Relaxed structures from a DFT study of Al(CH3)I2 adsorbed on Al/Sc-terminated Al3Sc(111)

They can include metastable forms and reference structures, such as a clean host or a free molecule. Learned potentials proposed many of the starting structures, and made any amorphous part.

A slab (Al49CH3I2Sc16), relaxed in rev-vdW-DF2 with the first 32 atoms held:
71
Lattice="11.5808 0 0 -5.7904 10.0292 0 0 0 25" pbc="T T F"
Sc 0 0 6
Al 2.895 0 6
Sc 5.79 0 6
Al 8.686 0 6
Al -1.448 2.507 6
Al 1.448 2.507 6
Al 4.343 2.507 6
Al 7.238 2.507 6
Sc -2.895 5.015 6
Al 0 5.015 6
Sc 2.895 5.015 6
Al 5.79 5.015 6
Al -4.343 7.522 6
Al -1.448 7.522 6
Al 1.448 7.522 6
Al 4.343 7.522 6
Al 1.448 0.836 8.364
Al 4.343 0.836 8.364
Al 7.238 0.836 8.364
Al 10.133 0.836 8.364
Sc 0 3.343 8.364
Al 2.895 3.343 8.364
Sc 5.79 3.343 8.364
Al 8.686 3.343 8.364
Al -1.448 5.85 8.364
Al 1.448 5.85 8.364
Al 4.343 5.85 8.364
Al 7.238 5.85 8.364
Sc -2.895 8.358 8.364
Al 0 8.358 8.364
Sc 2.895 8.358 8.364
Al 5.79 8.358 8.364
Al -0.011 1.695 10.739
Sc 2.907 1.665 10.746
Sc 8.692 1.677 10.706
Al 4.338 4.199 10.737
Sc -0.008 6.685 10.704
Sc 5.778 6.694 10.739
Al -4.342 9.183 10.741
Al 5.81 1.683 10.76
Al -1.415 4.163 10.771
Al 1.428 4.171 10.808
Al 7.208 4.166 10.768
Al -2.901 6.733 10.777
Al 2.876 6.701 10.789
Al -1.457 9.18 10.771
Al 1.452 9.191 10.793
Al 4.299 9.182 10.758
Sc 11.554 0.013 13.042
Al 4.397 2.609 13.062
Sc -2.885 5.025 13.053
Al -2.992 9.968 13.132
Sc 5.746 0.042 13.166
Al -1.434 2.541 13.245
Al 1.398 2.506 13.165
Al 7.264 2.544 13.211
Al -0.025 5.016 13.238
Sc 2.91 5.024 13.203
Al 5.849 4.978 13.18
Al -1.47 7.525 13.233
Al 1.432 7.574 13.217
Al 4.303 7.608 13.182
Al 8.658 0.002 13.256
Al -4.348 7.543 13.292
Al 2.555 2.959 15.506
I 4.528 0.927 15.808
I 3.602 5.356 16.12
H 1.016 1.477 16.932
C 1.41 2.499 17.036
H 0.558 3.197 17.076
H 1.956 2.569 17.989

A slab (Al49CH3I2Sc16), relaxed in rev-vdW-DF2 with the first 32 atoms held:
71
Lattice="11.5808 0 0 -5.7904 10.0292 0 0 0 25" pbc="T T F"
Sc 0 0 6
Al 2.895 0 6
Sc 5.79 0 6
Al 8.686 0 6
Al -1.448 2.507 6
Al 1.448 2.507 6
Al 4.343 2.507 6
Al 7.238 2.507 6
Sc -2.895 5.015 6
Al 0 5.015 6
Sc 2.895 5.015 6
Al 5.79 5.015 6
Al -4.343 7.522 6
Al -1.448 7.522 6
Al 1.448 7.522 6
Al 4.343 7.522 6
Al 1.448 0.836 8.364
Al 4.343 0.836 8.364
Al 7.238 0.836 8.364
Al 10.133 0.836 8.364
Sc 0 3.343 8.364
Al 2.895 3.343 8.364
Sc 5.79 3.343 8.364
Al 8.686 3.343 8.364
Al -1.448 5.85 8.364
Al 1.448 5.85 8.364
Al 4.343 5.85 8.364
Al 7.238 5.85 8.364
Sc -2.895 8.358 8.364
Al 0 8.358 8.364
Sc 2.895 8.358 8.364
Al 5.79 8.358 8.364
Sc 2.892 1.679 10.704
Sc 8.697 1.665 10.746
Al -1.437 4.184 10.742
Al 7.212 4.177 10.74
Sc -0.013 6.694 10.739
Sc 5.788 6.678 10.705
Al 1.428 9.188 10.737
Al 0.007 1.687 10.77
Al 5.787 1.692 10.808
Al 1.405 4.161 10.777
Al 4.373 4.159 10.771
Al -2.907 6.728 10.759
Al 2.891 6.718 10.767
Al -4.338 9.19 10.793
Al -1.47 9.203 10.789
Al 4.342 9.171 10.76
Sc 8.661 5.031 13.045
Al -1.443 2.622 13.133
Sc 2.892 5 13.053
Al 2.833 9.932 13.061
Sc 11.522 0.018 13.165
Al 1.433 2.525 13.232
Al 4.329 2.528 13.237
Al 7.215 2.551 13.167
Al 5.769 4.987 13.244
Al -1.543 7.513 13.181
Al 1.511 7.489 13.181
Al 4.324 7.48 13.21
Al -2.948 10.017 13.217
Sc -0.001 10.011 13.205
Al -0.02 5.008 13.293
Al 7.222 7.545 13.256
Al 7.403 1.316 15.509
I 10.146 0.614 15.808
I 0.049 9.245 16.118
H 7.926 3.387 16.932
C 7.236 2.536 17.043
H 6.207 2.928 17.089
H 7.455 2.029 17.994

A slab (Al49CH3I2Sc16), relaxed in rev-vdW-DF2 with the first 32 atoms held:
71
Lattice="11.5808 0 0 -5.7904 10.0292 0 0 0 25" pbc="T T F"
Sc 0 0 6
Al 2.895 0 6
Sc 5.79 0 6
Al 8.686 0 6
Al -1.448 2.507 6
Al 1.448 2.507 6
Al 4.343 2.507 6
Al 7.238 2.507 6
Sc -2.895 5.015 6
Al 0 5.015 6
Sc 2.895 5.015 6
Al 5.79 5.015 6
Al -4.343 7.522 6
Al -1.448 7.522 6
Al 1.448 7.522 6
Al 4.343 7.522 6
Al 1.448 0.836 8.364
Al 4.343 0.836 8.364
Al 7.238 0.836 8.364
Al 10.133 0.836 8.364
Sc 0 3.343 8.364
Al 2.895 3.343 8.364
Sc 5.79 3.343 8.364
Al 8.686 3.343 8.364
Al -1.448 5.85 8.364
Al 1.448 5.85 8.364
Al 4.343 5.85 8.364
Al 7.238 5.85 8.364
Sc -2.895 8.358 8.364
Al 0 8.358 8.364
Sc 2.895 8.358 8.364
Al 5.79 8.358 8.364
Sc 2.906 1.678 10.741
Sc 8.691 1.674 10.707
Al 1.44 4.166 10.741
Sc -0.014 6.679 10.746
Al 2.902 6.705 10.738
Sc 5.78 6.689 10.709
Al -1.449 9.208 10.739
Al 0.004 1.722 10.779
Al 5.805 1.683 10.785
Al -1.44 4.168 10.772
Al 4.378 4.17 10.751
Al 7.224 4.172 10.8
Al -2.916 6.703 10.762
Al -4.323 9.182 10.76
Al 1.458 9.188 10.804
Al 4.304 9.178 10.775
Sc 2.921 5.029 13.047
Sc 11.567 0.01 13.053
Al 0.089 4.951 13.131
Al -1.505 7.621 13.057
Sc 5.773 0.009 13.203
Al 8.693 0.003 13.247
Al -1.421 2.523 13.225
Al 7.256 2.548 13.23
Al 4.387 2.609 13.168
Sc -2.852 5.056 13.162
Al 1.494 7.529 13.162
Al 4.332 7.546 13.248
Al -4.363 7.567 13.2
Al -2.972 9.986 13.177
Al 1.457 2.518 13.3
Al 5.806 5.019 13.259
Al 0.349 7.973 15.508
I -1.612 5.918 15.796
I 5.059 0.34 16.105
H 1.877 6.511 16.963
C 1.479 7.533 17.056
H 2.33 8.232 17.097
H 0.924 7.609 18.003

A slab (Al49CH3I2Sc16), relaxed in rev-vdW-DF2 with the first 32 atoms held:
71
Lattice="11.5808 0 0 -5.7904 10.0292 0 0 0 25" pbc="T T F"
Sc 0 0 6
Al 2.895 0 6
Sc 5.79 0 6
Al 8.686 0 6
Al -1.448 2.507 6
Al 1.448 2.507 6
Al 4.343 2.507 6
Al 7.238 2.507 6
Sc -2.895 5.015 6
Al 0 5.015 6
Sc 2.895 5.015 6
Al 5.79 5.015 6
Al -4.343 7.522 6
Al -1.448 7.522 6
Al 1.448 7.522 6
Al 4.343 7.522 6
Al 1.448 0.836 8.364
Al 4.343 0.836 8.364
Al 7.238 0.836 8.364
Al 10.133 0.836 8.364
Sc 0 3.343 8.364
Al 2.895 3.343 8.364
Sc 5.79 3.343 8.364
Al 8.686 3.343 8.364
Al -1.448 5.85 8.364
Al 1.448 5.85 8.364
Al 4.343 5.85 8.364
Al 7.238 5.85 8.364
Sc -2.895 8.358 8.364
Al 0 8.358 8.364
Sc 2.895 8.358 8.364
Al 5.79 8.358 8.364
Sc 2.888 1.666 10.71
Sc 8.691 1.682 10.736
Al 7.247 4.174 10.737
Sc 0 6.692 10.708
Sc 5.775 6.681 10.748
Al -4.326 9.194 10.738
Al 4.322 9.196 10.746
Al 0.002 1.716 10.757
Al 5.788 1.704 10.764
Al -1.437 4.189 10.782
Al 1.428 4.173 10.8
Al 4.34 4.16 10.759
Al -2.897 6.705 10.805
Al 2.885 6.706 10.774
Al -1.483 9.172 10.771
Al 1.486 9.178 10.772
Sc 0.021 0.015 13.047
Al 5.849 4.917 13.066
Al 4.335 7.635 13.136
Sc 0.004 10.015 13.05
Al -1.35 2.504 13.172
Al 4.369 2.477 13.192
Al 7.17 2.467 13.189
Al 0.04 4.997 13.221
Sc 2.95 5.031 13.162
Sc 8.685 4.998 13.206
Al -1.432 7.54 13.248
Al 1.469 7.55 13.222
Al -4.319 7.566 13.165
Al -2.888 9.998 13.245
Al 1.459 2.52 13.27
Al 2.902 10.025 13.294
Al 7.079 6.333 15.505
I 4.334 5.586 15.801
I 8.667 4.244 16.115
H 6.523 8.386 16.943
C 7.222 7.542 17.05
H -3.335 7.945 17.104
H 7.003 7.025 17.995

A slab (Al49CH3I2Sc16), relaxed in rev-vdW-DF2 with the first 32 atoms held:
71
Lattice="11.5808 0 0 -5.7904 10.0292 0 0 0 25" pbc="T T F"
Sc 0 0 6
Al 2.895 0 6
Sc 5.79 0 6
Al 8.686 0 6
Al -1.448 2.507 6
Al 1.448 2.507 6
Al 4.343 2.507 6
Al 7.238 2.507 6
Sc -2.895 5.015 6
Al 0 5.015 6
Sc 2.895 5.015 6
Al 5.79 5.015 6
Al -4.343 7.522 6
Al -1.448 7.522 6
Al 1.448 7.522 6
Al 4.343 7.522 6
Al 1.448 0.836 8.364
Al 4.343 0.836 8.364
Al 7.238 0.836 8.364
Al 10.133 0.836 8.364
Sc 0 3.343 8.364
Al 2.895 3.343 8.364
Sc 5.79 3.343 8.364
Al 8.686 3.343 8.364
Al -1.448 5.85 8.364
Al 1.448 5.85 8.364
Al 4.343 5.85 8.364
Al 7.238 5.85 8.364
Sc -2.895 8.358 8.364
Al 0 8.358 8.364
Sc 2.895 8.358 8.364
Al 5.79 8.358 8.364
Sc 2.896 1.666 10.707
Sc 8.678 1.679 10.709
Al 7.225 4.163 10.738
Al -2.888 6.699 10.74
Sc -0.001 6.674 10.74
Al 2.882 6.68 10.739
Sc 5.789 6.702 10.746
Al -0.001 1.688 10.8
Al 5.784 1.713 10.775
Al -1.422 4.153 10.751
Al 1.445 4.16 10.785
Al 4.353 4.172 10.804
Al -4.329 9.192 10.772
Al -1.49 9.165 10.779
Al 1.467 9.182 10.76
Al 4.318 9.203 10.762
Sc 8.686 4.985 13.047
Sc 5.774 0.007 13.053
Al -4.243 7.476 13.131
Al 4.228 7.522 13.056
Al 1.422 2.472 13.23
Al 4.344 2.5 13.247
Al 7.212 2.505 13.248
Al -0.065 4.925 13.168
Sc 2.879 5.026 13.204
Al 5.807 4.971 13.163
Al 1.447 7.61 13.177
Al -2.896 9.998 13.224
Al 2.846 10.024 13.2
Sc 5.776 9.972 13.162
Al 10.138 2.492 13.259
Al -1.452 7.509 13.299
Al 4.852 5.741 15.508
I 5.65 8.467 15.796
I 2.236 5.481 16.105
H 6.883 5.142 16.959
H 5.61 3.899 17.103
C 5.798 4.983 17.057
H 5.462 5.433 18.002
